Relaxed structures: P63mc BeO(10-10) on Pnma GdAlO3(110)

4 cells of BeO(10-10) on 1 of GdAlO3(110), with [1-21-3] along [001]; the film is strained by +3.6% and −2.6% in the plane and +0.1% along its normal. The learned potential PET-MAD placed the film on the substrate, for up to three pairs of terminations. DFT then relaxed up to 6 Å on each side of the interface, with the rest of the substrate held and the rest of the film rigid, and the same atoms of each slab alone.

The strained slab of P63mc BeO(10-10) alone (56 Be and 56 O atoms), relaxed in r2SCAN+rVV10:
112
Lattice="5.2143 0 0 0 9.0917 0 0 0 28" pbc="T T F"
O 3.71 0.528 6.661
O 2.407 2.801 6.661
O 1.103 5.074 6.661
O 5.014 7.347 6.661
Be 4.997 1.277 6.873
Be 3.694 3.55 6.873
Be 2.39 5.823 6.873
Be 1.087 8.096 6.873
Be 2.544 1.367 7.288
Be 1.24 3.64 7.288
Be 5.151 5.913 7.288
Be 3.847 8.186 7.288
O 1.067 0.505 7.352
O 4.977 2.778 7.352
O 3.674 5.05 7.352
O 2.37 7.323 7.352
Be 0.56 0.213 8.986
O 3.029 1.647 8.955
Be 4.471 2.486 8.986
O 1.725 3.92 8.955
Be 3.168 4.759 8.986
O 0.422 6.193 8.955
Be 1.864 7.032 8.986
O 4.332 8.466 8.955
Be 3.196 0.231 9.714
O 0.416 1.643 9.727
Be 1.893 2.504 9.714
O 4.327 3.916 9.727
Be 0.589 4.777 9.714
O 3.023 6.189 9.727
Be 4.5 7.05 9.714
O 1.72 8.461 9.727
O 3.674 0.508 11.271
Be 5.138 1.357 11.28
O 2.37 2.781 11.271
Be 3.835 3.63 11.28
O 1.067 5.054 11.271
Be 2.531 5.903 11.28
O 4.978 7.327 11.271
Be 1.228 8.176 11.28
O 1.068 0.507 12.068
Be 2.531 1.358 12.059
O 4.978 2.78 12.068
Be 1.228 3.631 12.059
O 3.675 5.053 12.068
Be 5.138 5.904 12.059
O 2.371 7.326 12.068
Be 3.835 8.177 12.059
Be 0.576 0.221 13.612
O 3.022 1.645 13.603
Be 4.487 2.494 13.612
O 1.718 3.918 13.603
Be 3.183 4.767 13.612
O 0.415 6.19 13.603
Be 1.879 7.04 13.612
O 4.326 8.463 13.603
Be 3.183 0.222 14.391
O 0.416 1.643 14.4
Be 1.879 2.495 14.391
O 4.327 3.916 14.4
Be 0.576 4.768 14.391
O 3.023 6.189 14.4
Be 4.486 7.041 14.391
O 1.719 8.462 14.4
O 3.674 0.508 15.935
Be 5.138 1.357 15.944
O 2.37 2.781 15.935
Be 3.835 3.63 15.944
O 1.067 5.054 15.935
Be 2.531 5.903 15.944
O 4.978 7.327 15.935
Be 1.228 8.176 15.944
O 1.068 0.507 16.732
Be 2.531 1.358 16.723
O 4.978 2.78 16.732
Be 1.228 3.631 16.723
O 3.675 5.053 16.732
Be 5.138 5.904 16.723
O 2.371 7.326 16.732
Be 3.835 8.177 16.723
Be 0.587 0.229 18.282
O 3.025 1.643 18.27
Be 4.498 2.502 18.282
O 1.722 3.916 18.27
Be 3.195 4.775 18.282
O 0.418 6.189 18.27
Be 1.891 7.048 18.282
O 4.329 8.462 18.27
Be 3.168 0.212 19.006
O 0.423 1.647 19.044
Be 1.864 2.485 19.006
O 4.333 3.92 19.044
Be 0.561 4.758 19.006
O 3.03 6.193 19.044
Be 4.471 7.031 19.006
O 1.726 8.466 19.044
O 3.679 0.507 20.636
O 2.375 2.78 20.636
O 1.071 5.053 20.636
O 4.982 7.326 20.636
Be 5.153 1.368 20.697
Be 3.849 3.641 20.697
Be 2.546 5.914 20.697
Be 1.242 8.187 20.697
Be 2.392 1.277 21.108
Be 1.088 3.55 21.108
Be 4.999 5.823 21.108
Be 3.695 8.096 21.108
O 1.103 0.527 21.332
O 5.014 2.8 21.332
O 3.71 5.073 21.332
O 2.407 7.346 21.332

The interface (18 Al, 56 Be, 18 Gd and 110 O atoms), relaxed in r2SCAN+rVV10:
202
Lattice="5.2143 0 0 0 9.0917 0 0 0 50.4" pbc="T T F"
O 2.155 6.427 7.408
O 4.229 4.187 7.645
Gd 0.057 6.229 7.626
O 4.351 8.203 7.635
Al 2.818 7.651 8.501
Al 0.044 3.306 8.717
O 1.366 2.19 8.976
Gd 5.204 0.268 9.313
Gd 2.799 4.566 9.515
O 0.622 4.808 9.49
O 2.982 0.072 9.616
O 3.769 6.531 9.592
O 1.116 7.435 9.577
O 4.079 2.549 9.832
Al 2.533 1.658 10.512
Al 0.063 6.21 10.65
O 1.054 0.776 11.314
O 2.144 3.249 11.47
Gd 2.538 7.871 11.499
O 4.166 5 11.638
O 1.521 5.873 11.745
O 4.769 7.635 11.78
Gd 5.143 2.981 11.91
O 3.665 1.038 12.008
Al 5.194 0.097 12.734
Al 2.607 4.671 12.685
O 1.489 8.292 13.477
Gd 0.05 6.279 13.63
O 0.397 1.655 13.738
O 3.725 3.526 13.785
O 1.118 4.235 13.825
O 3.004 6.106 13.872
Gd 2.657 1.483 13.98
O 4.096 8.561 14.133
Al 0 3.115 14.879
Al 2.607 7.661 14.879
O 1.118 6.76 15.625
Gd 2.558 4.747 15.778
O 2.21 0.123 15.887
O 4.096 1.994 15.934
O 1.489 2.703 15.974
O 4.817 4.574 16.02
Gd 5.165 9.042 16.129
O 3.725 7.029 16.282
Al 2.607 1.583 17.028
Al 0 6.128 17.028
O 1.489 5.228 17.774
Gd 0.05 3.215 17.927
O 0.397 7.683 18.036
O 3.725 0.462 18.083
O 1.118 1.171 18.122
O 3.004 3.042 18.169
Gd 2.657 7.51 18.278
O 4.096 5.497 18.431
Al 0 0.051 19.177
Al 2.607 4.596 19.177
O 1.118 3.696 19.923
Gd 2.558 1.682 20.076
O 2.21 6.151 20.185
O 4.096 8.022 20.232
O 4.817 1.51 20.318
O 1.489 8.73 20.271
Gd 5.165 5.978 20.427
O 3.725 3.964 20.58
Al 5.204 3.05 21.309
Al 2.6 7.595 21.367
O 1.453 2.128 22.103
Gd 0.053 0.155 22.19
O 0.371 4.574 22.351
O 3.711 6.46 22.372
O 1.068 7.202 22.421
O 4.049 2.37 22.629
Gd 2.655 4.422 22.557
O 3.017 9.013 22.553
Al 2.675 1.496 23.538
Al 5.157 6.051 23.471
O 1.191 0.602 24.258
O 2.308 3.071 24.428
O 4.03 4.895 24.512
O 1.453 5.704 24.484
Gd 2.5 7.688 24.527
Gd 0.01 2.901 24.565
O 4.721 7.484 24.676
O 3.912 0.946 24.968
Al 0.038 9.006 25.436
Al 2.371 4.526 25.553
O 0.789 3.934 26.271
O 1.206 8.262 26.524
Gd 5.211 5.973 26.566
O 2.943 5.78 26.722
Be 1.216 8.206 28.221
O 3.828 0.593 28.323
Be 2.558 5.911 28.324
O 2.518 2.906 28.373
O 5.037 7.338 28.42
O 1.123 5.202 28.495
Be 5.105 1.355 28.623
Be 3.802 3.628 28.68
O 1.165 0.571 29.029
Be 2.628 1.434 28.965
Be 1.327 3.726 29.038
O 2.433 7.406 29.018
Be 3.886 8.245 29.029
O 5.08 2.844 29.112
O 3.771 5.118 29.149
Be 0.018 6.001 29.275
Be 1.972 7.128 30.633
Be 0.673 0.267 30.662
O 3.122 1.719 30.656
Be 4.567 2.554 30.731
O 1.807 3.99 30.685
Be 3.24 4.851 30.714
O 4.414 8.54 30.655
O 0.511 6.282 30.75
Be 3.281 0.305 31.429
O 0.512 1.701 31.446
Be 1.981 2.568 31.434
O 1.817 8.537 31.437
O 4.412 3.989 31.464
Be 0.679 4.841 31.468
O 3.108 6.279 31.451
Be 4.572 7.142 31.465
O 3.765 0.583 32.995
Be 0.015 1.432 33.004
O 2.461 2.856 32.995
Be 3.926 3.705 33.004
O 1.157 5.129 32.995
Be 2.622 5.978 33.004
O 5.068 7.402 32.995
Be 1.318 8.251 33.004
O 1.158 0.582 33.792
Be 2.622 1.433 33.783
O 5.069 2.855 33.792
Be 1.318 3.706 33.783
O 3.766 5.128 33.792
Be 0.015 5.979 33.783
O 2.462 7.401 33.792
Be 3.925 8.252 33.783
Be 0.667 0.296 35.336
O 3.113 1.719 35.327
Be 4.577 2.569 35.336
O 1.809 3.992 35.327
Be 3.274 4.841 35.336
O 0.506 6.265 35.327
Be 1.97 7.115 35.336
O 4.417 8.538 35.327
Be 3.274 0.297 36.115
O 0.507 1.718 36.124
Be 1.97 2.57 36.115
O 4.417 3.991 36.124
Be 0.667 4.842 36.115
O 3.114 6.264 36.124
Be 4.577 7.115 36.115
O 1.81 8.537 36.124
O 3.765 0.583 37.659
Be 0.015 1.432 37.668
O 2.461 2.856 37.659
Be 3.926 3.705 37.668
O 1.157 5.129 37.659
Be 2.622 5.978 37.668
O 5.068 7.402 37.659
Be 1.318 8.251 37.668
Be 2.622 1.433 38.447
Be 1.318 3.706 38.447
Be 0.015 5.979 38.447
Be 3.925 8.252 38.447
O 1.158 0.582 38.456
O 5.069 2.855 38.456
O 3.766 5.128 38.456
O 2.462 7.401 38.456
Be 0.678 0.304 40.006
O 3.116 1.718 39.994
Be 4.589 2.576 40.006
O 1.812 3.991 39.994
Be 3.285 4.849 40.006
O 0.509 6.264 39.994
Be 1.982 7.122 40.006
O 4.42 8.537 39.994
Be 3.259 0.287 40.731
Be 1.955 2.56 40.731
Be 0.651 4.833 40.731
Be 4.562 7.106 40.731
O 0.513 1.722 40.768
O 4.424 3.995 40.768
O 3.121 6.267 40.768
O 1.817 8.54 40.768
O 3.769 0.582 42.36
Be 0.029 1.443 42.421
O 2.466 2.855 42.36
Be 3.94 3.716 42.421
O 1.162 5.128 42.36
Be 2.636 5.989 42.421
O 5.073 7.401 42.36
Be 1.333 8.261 42.421
Be 2.482 1.352 42.832
Be 1.179 3.625 42.832
Be 5.09 5.898 42.832
Be 3.786 8.171 42.832
O 1.194 0.602 43.056
O 5.105 2.875 43.056
O 3.801 5.148 43.056
O 2.498 7.421 43.056
